Relaxed structures from a DFT study of these cases:
- the reaction [C2H3O2]* + Ru(chd)(CO)3 → [C2H3O2]Ru(chd)(CO)2* + CO (Ru(chd)(CO)3 = tricarbonyl(1,3-cyclohexadiene)ruthenium) at a full inhibitor layer of acetic acid (bound by AcOH + OH* → C2H3O2* + H2O; 3.4 per nm²), less one molecule per cell, on amorphous SiO2 with 4.1 OH per nm²
- the reaction O-H* + Ru(chd)(CO)3 → O-Ru(CO)3(chd·H)* (Ru(chd)(CO)3 = tricarbonyl(1,3-cyclohexadiene)ruthenium) at a full inhibitor layer of acetic acid (bound by AcOH + OH* → C2H3O2* + H2O; 3.4 per nm²), less one molecule per cell, on amorphous SiO2 with 4.1 OH per nm²
- tricarbonyl(1,3-cyclohexadiene)ruthenium adsorbed on a full inhibitor layer of acetic acid (bound by AcOH + OH* → C2H3O2* + H2O; 3.4 per nm²), less one molecule per cell, on amorphous SiO2 with 4.1 OH per nm²
- the reaction Ru(chd)(CO)3 → Ru(chd)(CO)2* + CO (Ru(chd)(CO)3 = tricarbonyl(1,3-cyclohexadiene)ruthenium) at a full inhibitor layer of acetic acid (bound by AcOH + OH* → C2H3O2* + H2O; 3.4 per nm²), less one molecule per cell, on amorphous SiO2 with 4.1 OH per nm²
- the reaction O-H* + Ru(chd)(CO)3 → O-Ru(CO)3(chd·H)* (Ru(chd)(CO)3 = tricarbonyl(1,3-cyclohexadiene)ruthenium) at a full inhibitor layer of acetic acid (bound by AcOH + OH* → C2H3O2* + H2O; 3.4 per nm²) on amorphous SiO2 with 4.1 OH per nm²
- the reaction Ru(chd)(CO)3 → Ru(chd)(CO)2* + CO (Ru(chd)(CO)3 = tricarbonyl(1,3-cyclohexadiene)ruthenium) at a full inhibitor layer of acetic acid (bound by AcOH + OH* → C2H3O2* + H2O; 3.4 per nm²) on amorphous SiO2 with 4.1 OH per nm²
- tricarbonyl(1,3-cyclohexadiene)ruthenium adsorbed on a full inhibitor layer of acetic acid (bound by AcOH + OH* → C2H3O2* + H2O; 3.4 per nm²) on amorphous SiO2 with 4.1 OH per nm²
- the reaction [C2H3O2]* + Ru(chd)(CO)3 → [C2H3O2]Ru(chd)(CO)2* + CO (Ru(chd)(CO)3 = tricarbonyl(1,3-cyclohexadiene)ruthenium) at a full inhibitor layer of acetic acid (bound by AcOH + OH* → C2H3O2* + H2O; 3.4 per nm²) on amorphous SiO2 with 4.1 OH per nm²

They can include metastable forms and reference structures, such as a clean host or a free molecule. Learned potentials proposed many of the starting structures, and made any amorphous part.

A slab (C17H28O67RuSi29), relaxed in r2SCAN+rVV10 with the first 34 atoms held:
142
Lattice="12.0481 0 0 -0.1842 12.0409 0 0 0 30" pbc="T T F"
H 6.495 8.504 6
H 1.397 2.37 6.221
H 5.891 4.253 6.189
H 11.44 11.547 6.235
O 0.269 11.591 6.618
O 0.771 2.226 6.933
O 8.161 3.645 7.092
H 10.633 4.226 7.212
Si 6.606 3.958 7.436
Si 6.571 8.685 7.449
Si 0.771 0.764 7.654
O 7.192 10.182 7.744
H 2.94 4.14 7.884
Si 9.444 3.98 8.027
O 5.941 2.668 8.148
O 7.549 7.546 8.092
O 5.076 8.57 8.086
O 2.237 0.405 8.21
O 6.488 5.182 8.481
O 9.145 0.083 8.704
O 11.695 0.874 8.784
O 9.067 5.368 8.81
O 3.884 10.753 8.875
O 9.703 2.679 8.951
Si 7.654 6.183 8.968
Si 7.948 10.878 9.001
Si 3.326 0.06 9.346
Si 10.2 1.178 9.301
Si 4.285 9.267 9.312
O 8.806 9.659 9.647
O 2.968 8.441 9.835
O 6.863 11.426 10.101
O 5.329 9.28 10.562
O 2.308 11.819 10.685
Si 2.999 4.296 9.328
O 3.006 5.892 9.456
O 4.473 1.164 9.662
Si 5.354 2.522 9.659
O 4.367 3.746 9.988
O 1.787 3.59 10.144
O 7.315 6.463 10.516
Si 2.852 7.019 10.572
O 6.539 2.667 10.767
O 10.342 1.101 10.908
Si 9.203 9.498 11.219
O 1.416 6.772 11.289
O 10.681 10.043 11.502
O 11.747 3.264 11.596
O 4.145 7.025 11.57
Si 1.318 3.307 11.673
O 9.024 7.98 11.734
Si 7.099 11.495 11.715
O 9.051 3.179 11.778
Si 10.459 2.356 11.942
Si 7.688 7.09 11.946
Si 4.984 8.389 11.917
O 7.9 0.894 12.049
Si 7.597 2.475 11.974
Si 2.019 0.288 12.137
O 8.183 10.381 12.095
O 1.991 1.92 12.211
O 0.336 11.821 12.377
O 6.422 7.945 12.517
O 1.754 4.568 12.628
Si 1.221 6.104 12.765
Si 11.415 10.626 12.82
O 5.875 11.288 12.758
O 4.015 9.221 12.896
O 8.006 5.925 13.01
O 2.795 11.583 13.201
O 10.715 1.817 13.437
O 11.755 6.076 13.377
O 0.203 9.352 13.367
O 7.045 2.873 13.455
O 1.958 7.23 13.691
H 5.43 5.245 13.83
Si 3.373 10.269 13.948
O 10.379 11.265 13.907
Si 1.148 8.484 14.352
Si 5.884 11.392 14.401
Si 10.218 0.708 14.505
Si 8.524 5.749 14.523
O 8.643 1.036 14.739
O 9.118 4.252 14.687
H 4.084 6.081 14.668
O 6.092 0.895 14.838
Si 7.314 1.943 14.771
C 5.057 5.612 14.788
Si 11.299 6.507 14.884
O 9.717 6.806 14.878
O 2.267 9.517 14.88
O 7.17 10.502 14.925
O 4.523 10.752 14.955
O 1.807 0.767 15.412
H 9.758 4.109 15.396
H 4.968 4.742 15.444
C 6.026 6.573 15.387
O 0.11 7.788 15.407
O 1.614 5.043 15.602
O 7.298 6.045 15.552
O 5.788 7.679 15.776
H 9.425 9.734 15.834
O 10.93 0.837 15.949
O 11.461 5.245 15.96
O 7.155 2.842 16.145
C 0.633 4.676 16.199
C 7.465 10.458 16.255
H 8.28 8.534 16.419
C 2.104 0.465 16.478
C 8.618 9.564 16.548
H 10.403 1.381 16.557
H 0.296 2.663 16.67
H 3.666 9.837 17.045
O 9.176 2.723 17.133
O 6.828 11.09 17.062
C 8.015 3.076 17.151
C 0.57 3.581 17.201
H 1.194 9.594 17.424
H 1.55 3.437 17.647
H 8.958 9.718 17.568
H 7.136 4.841 17.893
H 11.856 3.763 17.954
C 3.206 10.088 17.99
Ru 2.538 0.057 18.294
C 7.39 3.844 18.262
C 1.804 9.943 18.253
C 3.558 1.657 18.462
O 4.161 2.628 18.586
H 6.458 3.37 18.566
H 4.98 11.008 18.847
C 0.88 0.642 19.024
C 3.94 10.746 19.003
H 8.083 3.92 19.095
O 11.917 0.963 19.463
C 1.342 9.504 19.626
H 1.447 8.415 19.704
H 0.277 9.718 19.734
C 3.166 11.159 20.138
C 2.153 10.202 20.729
H 3.67 11.801 20.855
H 2.679 9.462 21.344
H 1.493 10.748 21.407

A slab (C17H28O67RuSi29), relaxed in r2SCAN+rVV10 with the first 34 atoms held:
142
Lattice="12.0481 0 0 -0.1842 12.0409 0 0 0 30" pbc="T T F"
H 6.495 8.504 6
H 1.397 2.37 6.221
H 5.891 4.253 6.189
H 11.44 11.547 6.236
O 0.269 11.591 6.618
O 0.771 2.226 6.933
O 8.161 3.645 7.092
H 10.633 4.226 7.212
Si 6.606 3.958 7.436
Si 6.571 8.685 7.449
Si 0.771 0.764 7.654
O 7.192 10.182 7.744
H 2.94 4.14 7.884
Si 9.444 3.98 8.027
O 5.941 2.668 8.148
O 7.549 7.546 8.092
O 5.076 8.57 8.086
O 2.237 0.405 8.21
O 6.488 5.182 8.481
O 9.145 0.083 8.704
O 11.695 0.874 8.784
O 9.067 5.368 8.81
O 3.884 10.753 8.875
O 9.703 2.679 8.951
Si 7.654 6.183 8.968
Si 7.948 10.878 9.001
Si 3.326 0.06 9.346
Si 10.2 1.178 9.301
Si 4.285 9.267 9.312
O 8.806 9.659 9.647
O 2.968 8.441 9.835
O 6.863 11.426 10.101
O 5.329 9.28 10.562
O 2.308 11.819 10.685
Si 2.992 4.3 9.328
O 2.972 5.893 9.477
O 4.467 1.168 9.664
Si 5.346 2.528 9.656
O 4.365 3.756 9.981
O 1.788 3.572 10.134
O 7.329 6.457 10.523
Si 2.834 7.027 10.59
O 6.525 2.668 10.77
O 10.329 1.098 10.906
Si 9.211 9.488 11.215
O 1.404 6.795 11.324
O 10.7 10.015 11.483
O 11.734 3.275 11.562
O 4.132 7.031 11.58
Si 1.304 3.312 11.662
O 9.017 7.98 11.744
Si 7.113 11.49 11.708
O 9.038 3.184 11.753
Si 10.449 2.37 11.919
Si 4.973 8.396 11.916
Si 7.588 2.483 11.97
Si 7.678 7.091 11.962
Si 2.015 0.294 12.135
O 7.879 0.9 12.066
O 8.22 10.403 12.09
O 1.972 1.925 12.215
O 0.331 11.822 12.355
O 6.413 7.963 12.5
O 1.731 4.571 12.617
O 5.89 11.241 12.742
Si 1.206 6.105 12.794
Si 11.427 10.612 12.794
O 3.978 9.25 12.861
O 7.993 5.942 13.044
O 2.76 11.622 13.263
O 10.725 1.82 13.403
O 11.741 6.083 13.416
O 0.237 9.361 13.35
O 7.059 2.88 13.462
O 1.955 7.217 13.73
O 10.389 11.257 13.88
Si 3.366 10.275 13.952
Si 1.149 8.487 14.362
Si 5.913 11.361 14.378
Si 10.25 0.708 14.465
Si 8.57 5.666 14.518
O 9.279 4.219 14.55
O 8.684 1.034 14.747
Si 7.331 1.913 14.743
O 6.102 0.874 14.785
Si 11.28 6.521 14.924
O 9.687 6.789 14.929
O 2.278 9.511 14.891
O 7.219 10.53 14.934
O 4.559 10.714 14.936
H 9.513 3.848 15.423
O 6.495 7.693 15.418
O 0.081 7.829 15.409
O 1.602 4.952 15.531
H 4.632 5.31 15.646
O 7.328 5.619 15.608
C 6.346 6.549 15.762
H 9.619 9.962 15.818
O 11.048 0.821 15.869
O 11.506 5.33 16.057
O 7.22 2.726 16.175
C 0.655 4.722 16.243
C 7.641 10.61 16.224
H 8.511 8.691 16.273
H 3.394 0.95 16.389
C 5.111 5.973 16.372
H 10.68 1.466 16.487
C 8.8 9.718 16.496
H 4.419 6.769 16.635
H 0.851 12.023 16.561
C 3.169 0.111 17.038
O 9.309 2.925 16.959
O 7.111 11.347 17.022
C 1.68 11.61 17.124
C 8.116 2.774 17.167
H 1.363 2.984 17.239
H 5.358 5.367 17.244
H 4.513 9.651 17.305
C 0.654 3.792 17.407
H 2.398 8.746 17.504
H 9.115 9.824 17.53
H 11.705 3.411 17.613
H 5.084 0.047 17.997
C 3.935 11.594 17.951
C 1.514 10.591 18.117
C 3.979 10.095 18.154
H 0.985 4.349 18.288
C 2.564 9.511 18.272
H 0.492 10.279 18.312
C 7.512 2.611 18.515
H 7.248 1.554 18.62
H 6.588 3.181 18.595
H 4.568 9.87 19.044
Ru 2.406 0.44 19.066
H 2.428 9.015 19.236
C 3.259 2.131 19.278
H 8.222 2.887 19.289
O 3.821 3.131 19.361
C 0.645 1.079 19.451
O 11.617 1.43 19.647
C 2.669 11.669 20.739
O 2.966 11.119 21.699

A slab (C8H20O64Si29), relaxed in r2SCAN+rVV10 with the first 34 atoms held:
121
Lattice="12.0481 0 0 -0.1842 12.0409 0 0 0 27.5" pbc="T T F"
H 6.495 8.504 6
H 1.397 2.37 6.221
H 5.891 4.253 6.189
H 11.44 11.547 6.235
O 0.269 11.591 6.618
O 0.771 2.226 6.933
O 8.161 3.645 7.092
H 10.633 4.226 7.212
Si 6.606 3.958 7.436
Si 6.571 8.685 7.449
Si 0.771 0.764 7.654
O 7.192 10.182 7.743
H 2.94 4.14 7.884
Si 9.444 3.98 8.027
O 5.941 2.668 8.148
O 7.549 7.546 8.092
O 5.076 8.57 8.086
O 2.237 0.405 8.21
O 6.488 5.182 8.481
O 9.145 0.083 8.704
O 11.695 0.874 8.784
O 9.067 5.368 8.81
O 3.884 10.753 8.875
O 9.703 2.679 8.951
Si 7.654 6.183 8.968
Si 7.948 10.878 9
Si 3.326 0.06 9.347
Si 10.2 1.178 9.301
Si 4.285 9.267 9.312
O 8.806 9.659 9.647
O 2.968 8.441 9.835
O 6.863 11.426 10.101
O 5.329 9.28 10.562
O 2.308 11.819 10.685
Si 3 4.297 9.327
O 3.003 5.892 9.469
O 4.471 1.164 9.661
Si 5.352 2.522 9.656
O 4.369 3.748 9.987
O 1.79 3.573 10.127
O 7.314 6.46 10.521
Si 2.844 7.023 10.582
O 6.538 2.659 10.761
O 10.339 1.101 10.905
Si 9.201 9.483 11.218
O 1.41 6.78 11.298
O 10.686 10.01 11.492
O 11.741 3.28 11.568
O 4.134 7.039 11.584
Si 1.312 3.312 11.657
O 9.007 7.972 11.743
Si 7.105 11.489 11.712
O 9.047 3.18 11.755
Si 10.46 2.367 11.925
Si 4.97 8.406 11.921
Si 7.599 2.472 11.962
Si 7.669 7.084 11.962
Si 2.004 0.29 12.133
O 7.898 0.891 12.052
O 8.193 10.382 12.093
O 1.969 1.92 12.207
O 0.321 11.814 12.347
O 6.407 7.961 12.522
O 1.762 4.569 12.603
Si 1.226 6.102 12.775
Si 11.418 10.608 12.803
O 5.881 11.269 12.753
O 3.998 9.256 12.889
O 7.969 5.932 13.044
O 2.748 11.615 13.255
O 10.734 1.818 13.409
O 7.046 2.864 13.443
O 11.76 6.066 13.38
O 0.225 9.355 13.358
O 1.967 7.231 13.695
O 10.377 11.255 13.881
Si 3.353 10.284 13.966
H 5.609 4.794 14.076
H 5.16 6.477 14.28
Si 1.15 8.479 14.359
Si 5.891 11.381 14.393
Si 10.247 0.705 14.472
Si 8.554 5.699 14.529
O 9.205 4.222 14.566
O 8.678 1.037 14.732
Si 7.335 1.925 14.747
O 6.109 0.886 14.811
C 5.214 5.515 14.794
Si 11.301 6.489 14.891
O 9.719 6.789 14.875
O 2.267 9.512 14.895
O 7.153 10.479 14.946
O 4.529 10.752 14.956
H 4.219 5.223 15.125
H 9.503 3.877 15.427
O 0.099 7.788 15.397
O 1.62 4.995 15.473
O 7.434 5.936 15.69
H 9.465 9.598 15.734
O 11.028 0.821 15.882
O 11.508 5.256 15.989
C 6.121 5.644 15.973
O 7.215 2.812 16.129
C 0.672 4.666 16.145
C 7.642 10.569 16.221
H 8.232 8.538 16.385
H 10.615 1.438 16.5
C 8.676 9.53 16.486
H 0.617 2.629 16.652
O 9.283 2.915 16.991
O 7.253 11.405 16.994
O 5.79 5.555 17.12
C 8.076 2.899 17.161
C 0.685 3.588 17.174
H 9.086 9.659 17.485
H 1.64 3.609 17.697
H 11.897 3.671 17.863
H 6.737 3.887 18.439
C 7.393 3.013 18.472
H 6.762 2.134 18.617
H 8.122 3.101 19.273

A slab (C16H28O66RuSi29), relaxed in r2SCAN+rVV10 with the first 34 atoms held:
140
Lattice="12.0481 0 0 -0.1842 12.0409 0 0 0 30" pbc="T T F"
H 6.495 8.504 6
H 1.397 2.37 6.221
H 5.891 4.253 6.189
H 11.44 11.547 6.235
O 0.269 11.591 6.618
O 0.771 2.226 6.933
O 8.161 3.645 7.092
H 10.633 4.226 7.212
Si 6.606 3.958 7.436
Si 6.571 8.685 7.449
Si 0.771 0.764 7.654
O 7.192 10.182 7.744
H 2.94 4.14 7.884
Si 9.444 3.98 8.027
O 5.941 2.668 8.148
O 7.549 7.546 8.092
O 5.076 8.57 8.086
O 2.237 0.405 8.21
O 6.488 5.182 8.481
O 9.145 0.083 8.704
O 11.695 0.874 8.784
O 9.067 5.368 8.81
O 3.884 10.753 8.875
O 9.703 2.679 8.951
Si 7.654 6.183 8.968
Si 7.948 10.878 9.001
Si 3.326 0.06 9.346
Si 10.2 1.178 9.301
Si 4.285 9.267 9.312
O 8.806 9.659 9.647
O 2.968 8.441 9.835
O 6.863 11.426 10.101
O 5.329 9.28 10.562
O 2.308 11.819 10.685
Si 2.996 4.298 9.327
O 2.994 5.893 9.472
O 4.471 1.164 9.662
Si 5.349 2.523 9.655
O 4.364 3.748 9.986
O 1.782 3.578 10.125
O 7.305 6.463 10.519
Si 2.84 7.024 10.584
O 6.534 2.659 10.763
O 10.335 1.102 10.905
Si 9.2 9.478 11.219
O 1.41 6.792 11.31
O 10.688 9.994 11.505
O 11.736 3.281 11.57
O 4.132 7.036 11.584
Si 1.307 3.319 11.657
O 8.997 7.968 11.744
Si 7.109 11.489 11.71
O 9.042 3.182 11.756
Si 10.454 2.369 11.926
Si 4.968 8.403 11.917
Si 7.595 2.472 11.964
Si 7.659 7.079 11.963
Si 1.991 0.301 12.124
O 7.896 0.891 12.057
O 8.197 10.384 12.093
O 1.968 1.929 12.203
O 0.306 11.832 12.33
O 6.4 7.96 12.527
O 1.761 4.575 12.601
O 5.88 11.26 12.745
Si 1.22 6.105 12.783
Si 11.418 10.619 12.804
O 3.98 9.253 12.876
O 7.95 5.918 13.037
O 2.727 11.621 13.252
O 10.723 1.822 13.41
O 7.045 2.863 13.446
O 11.747 6.061 13.37
O 0.263 9.394 13.364
O 1.957 7.235 13.712
Si 3.356 10.299 13.941
O 10.378 11.26 13.884
H 5.585 4.823 14.052
H 5.064 6.469 14.359
Si 1.135 8.479 14.374
Si 5.9 11.377 14.384
Si 10.252 0.711 14.483
Si 8.525 5.688 14.528
O 9.175 4.212 14.582
O 6.117 0.878 14.805
O 8.682 1.035 14.754
Si 7.338 1.925 14.75
C 5.175 5.483 14.819
Si 11.272 6.48 14.878
O 9.69 6.778 14.861
O 2.281 9.514 14.903
O 7.156 10.463 14.936
O 4.529 10.752 14.936
H 4.203 5.127 15.152
O 0.05 7.793 15.368
H 9.47 3.877 15.451
O 1.6 4.997 15.461
O 7.399 5.941 15.679
H 9.467 9.643 15.772
O 11.053 0.822 15.878
O 11.491 5.259 15.984
C 6.105 5.592 15.983
O 7.206 2.801 16.135
C 0.661 4.684 16.156
C 7.595 10.537 16.232
H 4.847 8.398 16.317
H 8.271 8.542 16.421
H 10.672 1.441 16.514
H 2.887 6.879 16.523
C 8.674 9.554 16.515
H 0.705 2.665 16.742
O 9.269 2.932 17.002
O 7.12 11.325 17.011
O 5.801 5.452 17.133
C 8.064 2.867 17.174
C 0.697 3.647 17.224
C 4.24 8.389 17.22
Ru 2.454 9.688 17.323
C 3.098 7.546 17.355
H 9.07 9.704 17.514
C 2.372 11.562 17.46
O 2.513 0.67 17.565
H 1.633 3.732 17.773
C 0.663 9.382 17.787
H 11.886 3.715 17.886
H 5.21 10.124 18.13
C 4.42 9.386 18.196
O 11.684 9.148 18.263
C 7.378 2.888 18.487
H 6.695 3.74 18.501
H 6.773 1.984 18.579
H 1.725 6.634 18.722
C 2.755 7 18.728
H 3.397 6.136 18.938
C 3.365 9.4 19.196
H 8.102 2.954 19.292
C 2.932 8.082 19.809
H 3.371 10.238 19.887
H 1.998 8.236 20.353
H 3.676 7.771 20.553

A slab (C8H20O64Si29), relaxed in r2SCAN+rVV10 with the first 34 atoms held:
121
Lattice="12.0481 0 0 -0.1842 12.0409 0 0 0 27.5" pbc="T T F"
H 6.495 8.504 6
H 1.397 2.37 6.221
H 5.891 4.253 6.189
H 11.44 11.547 6.235
O 0.269 11.591 6.618
O 0.771 2.226 6.933
O 8.161 3.645 7.092
H 10.633 4.226 7.212
Si 6.606 3.958 7.436
Si 6.571 8.685 7.449
Si 0.771 0.764 7.654
O 7.192 10.182 7.743
H 2.94 4.14 7.884
Si 9.444 3.98 8.027
O 5.941 2.668 8.148
O 7.549 7.546 8.092
O 5.076 8.57 8.086
O 2.237 0.405 8.21
O 6.488 5.182 8.481
O 9.145 0.083 8.704
O 11.695 0.874 8.784
O 9.067 5.368 8.81
O 3.884 10.753 8.875
O 9.703 2.679 8.951
Si 7.654 6.183 8.968
Si 7.948 10.878 9
Si 3.326 0.06 9.347
Si 10.2 1.178 9.301
Si 4.285 9.267 9.312
O 8.806 9.659 9.647
O 2.968 8.441 9.835
O 6.863 11.426 10.101
O 5.329 9.28 10.562
O 2.308 11.819 10.685
Si 3.001 4.298 9.327
O 3.005 5.893 9.468
O 4.471 1.164 9.661
Si 5.352 2.522 9.656
O 4.369 3.748 9.988
O 1.789 3.575 10.127
O 7.315 6.459 10.522
Si 2.844 7.023 10.581
O 6.539 2.66 10.76
O 10.339 1.102 10.905
Si 9.201 9.483 11.218
O 1.41 6.778 11.295
O 10.686 10.012 11.492
O 11.741 3.28 11.568
O 4.134 7.039 11.584
Si 1.313 3.312 11.658
O 9.008 7.972 11.743
Si 7.105 11.49 11.712
O 9.047 3.18 11.756
Si 10.46 2.368 11.925
Si 4.97 8.406 11.921
Si 7.6 2.472 11.961
Si 7.669 7.084 11.963
Si 2.004 0.29 12.133
O 7.899 0.891 12.051
O 8.193 10.382 12.093
O 1.969 1.921 12.206
O 0.321 11.815 12.348
O 6.408 7.961 12.521
O 1.762 4.569 12.603
Si 1.226 6.102 12.774
Si 11.417 10.609 12.803
O 5.881 11.27 12.753
O 3.998 9.257 12.888
O 7.971 5.934 13.046
O 2.748 11.616 13.255
O 10.735 1.818 13.41
O 7.044 2.865 13.442
O 11.76 6.066 13.379
O 0.223 9.357 13.359
O 1.967 7.234 13.69
O 10.376 11.256 13.881
Si 3.353 10.285 13.966
H 5.61 4.776 14.084
H 5.18 6.467 14.257
Si 1.15 8.48 14.358
Si 5.891 11.382 14.393
Si 10.245 0.706 14.473
Si 8.555 5.697 14.531
O 9.204 4.22 14.567
O 8.676 1.039 14.729
Si 7.333 1.926 14.746
O 6.107 0.887 14.812
C 5.218 5.513 14.787
Si 11.304 6.487 14.892
O 9.721 6.785 14.879
O 2.266 9.513 14.894
O 7.152 10.48 14.946
O 4.528 10.752 14.957
H 4.218 5.237 15.115
H 9.504 3.875 15.427
O 0.1 7.787 15.397
O 1.629 5.007 15.466
O 7.435 5.934 15.692
H 9.451 9.574 15.715
O 11.021 0.822 15.885
O 11.516 5.252 15.986
C 6.119 5.647 15.97
O 7.212 2.815 16.128
C 0.685 4.669 16.139
C 7.646 10.572 16.22
H 8.22 8.541 16.413
H 10.596 1.432 16.504
C 8.678 9.53 16.484
H 0.554 2.635 16.636
O 9.278 2.908 16.995
O 7.262 11.411 16.993
O 5.782 5.566 17.116
C 8.071 2.901 17.162
C 0.705 3.584 17.159
H 9.108 9.674 17.472
H 1.687 3.553 17.626
H 11.96 3.703 17.893
H 6.739 3.908 18.432
C 7.385 3.027 18.47
H 6.742 2.156 18.615
H 8.111 3.109 19.273

A slab (C8H20O64Si29), relaxed in r2SCAN+rVV10 with the first 34 atoms held:
121
Lattice="12.0481 0 0 -0.1842 12.0409 0 0 0 27.5" pbc="T T F"
H 6.495 8.504 6
H 1.397 2.37 6.221
H 5.891 4.253 6.189
H 11.44 11.547 6.235
O 0.269 11.591 6.618
O 0.771 2.226 6.933
O 8.161 3.645 7.092
H 10.633 4.226 7.212
Si 6.606 3.958 7.436
Si 6.571 8.685 7.449
Si 0.771 0.764 7.654
O 7.192 10.182 7.743
H 2.94 4.14 7.884
Si 9.444 3.98 8.027
O 5.941 2.668 8.148
O 7.549 7.546 8.092
O 5.076 8.57 8.086
O 2.237 0.405 8.21
O 6.488 5.182 8.481
O 9.145 0.083 8.704
O 11.695 0.874 8.784
O 9.067 5.368 8.81
O 3.884 10.753 8.875
O 9.703 2.679 8.951
Si 7.654 6.183 8.968
Si 7.948 10.878 9
Si 3.326 0.06 9.347
Si 10.2 1.178 9.301
Si 4.285 9.267 9.312
O 8.806 9.659 9.647
O 2.968 8.441 9.835
O 6.863 11.426 10.101
O 5.329 9.28 10.562
O 2.308 11.819 10.685
Si 3.003 4.296 9.327
O 3.009 5.892 9.455
O 4.47 1.163 9.66
Si 5.352 2.519 9.657
O 4.369 3.746 9.986
O 1.792 3.593 10.144
O 7.312 6.463 10.516
Si 2.857 7.021 10.567
O 6.526 2.642 10.774
O 10.322 1.094 10.906
Si 9.202 9.489 11.218
O 1.408 6.801 11.264
O 11.717 3.27 11.531
O 10.679 10.03 11.511
O 4.141 7.025 11.572
Si 1.284 3.308 11.66
O 9.021 7.975 11.731
Si 7.099 11.482 11.713
O 9.021 3.178 11.757
Si 10.435 2.369 11.914
Si 4.985 8.386 11.918
Si 7.58 2.461 11.983
Si 7.69 7.077 11.952
Si 2.003 0.286 12.136
O 7.887 0.879 12.079
O 8.182 10.371 12.094
O 1.955 1.921 12.209
O 0.322 11.812 12.37
O 6.42 7.937 12.52
O 1.675 4.58 12.624
Si 1.153 6.123 12.715
O 5.868 11.243 12.746
Si 11.395 10.627 12.831
O 3.995 9.224 12.884
O 8.06 5.913 12.997
O 2.751 11.592 13.248
O 11.671 6.162 13.281
O 10.712 1.853 13.403
O 0.184 9.359 13.397
O 7.037 2.846 13.467
O 1.905 7.173 13.719
O 10.352 11.287 13.898
Si 3.351 10.256 13.955
Si 1.116 8.46 14.367
Si 5.89 11.349 14.385
Si 10.285 0.755 14.504
Si 8.519 5.691 14.521
O 9.076 4.2 14.694
O 6.135 0.846 14.815
O 8.713 1.069 14.812
Si 7.339 1.917 14.774
Si 11.289 6.454 14.846
O 2.265 9.469 14.882
O 7.166 10.452 14.928
O 9.704 6.731 14.956
O 4.529 10.715 14.951
O 7.144 6.076 15.372
O 0.071 7.75 15.408
H 9.302 3.846 15.586
O 11.763 5.098 15.63
H 9.543 9.793 15.73
O 11.178 0.842 15.832
O 7.154 2.762 16.18
C 7.61 10.525 16.215
H 11.345 1.692 16.267
H 8.437 8.573 16.31
C 8.757 9.606 16.461
H 4.94 5.618 16.732
C 7.021 6.003 16.71
H 5.352 7.319 16.793
C 11.764 4.598 16.898
O 7.103 11.259 17.025
O 9.204 3.007 17.052
O 0.04 3.455 17.073
C 8.023 2.789 17.216
C 5.639 6.334 17.166
O 7.945 5.693 17.427
H 9.131 9.739 17.471
H 10.26 5.759 17.816
H 11.862 6.496 17.874
C 11.323 5.551 17.958
H 5.584 6.308 18.25
H 7.052 1.484 18.535
C 7.374 2.529 18.525
H 6.481 3.147 18.622
H 11.473 5.11 18.937
H 8.069 2.72 19.336
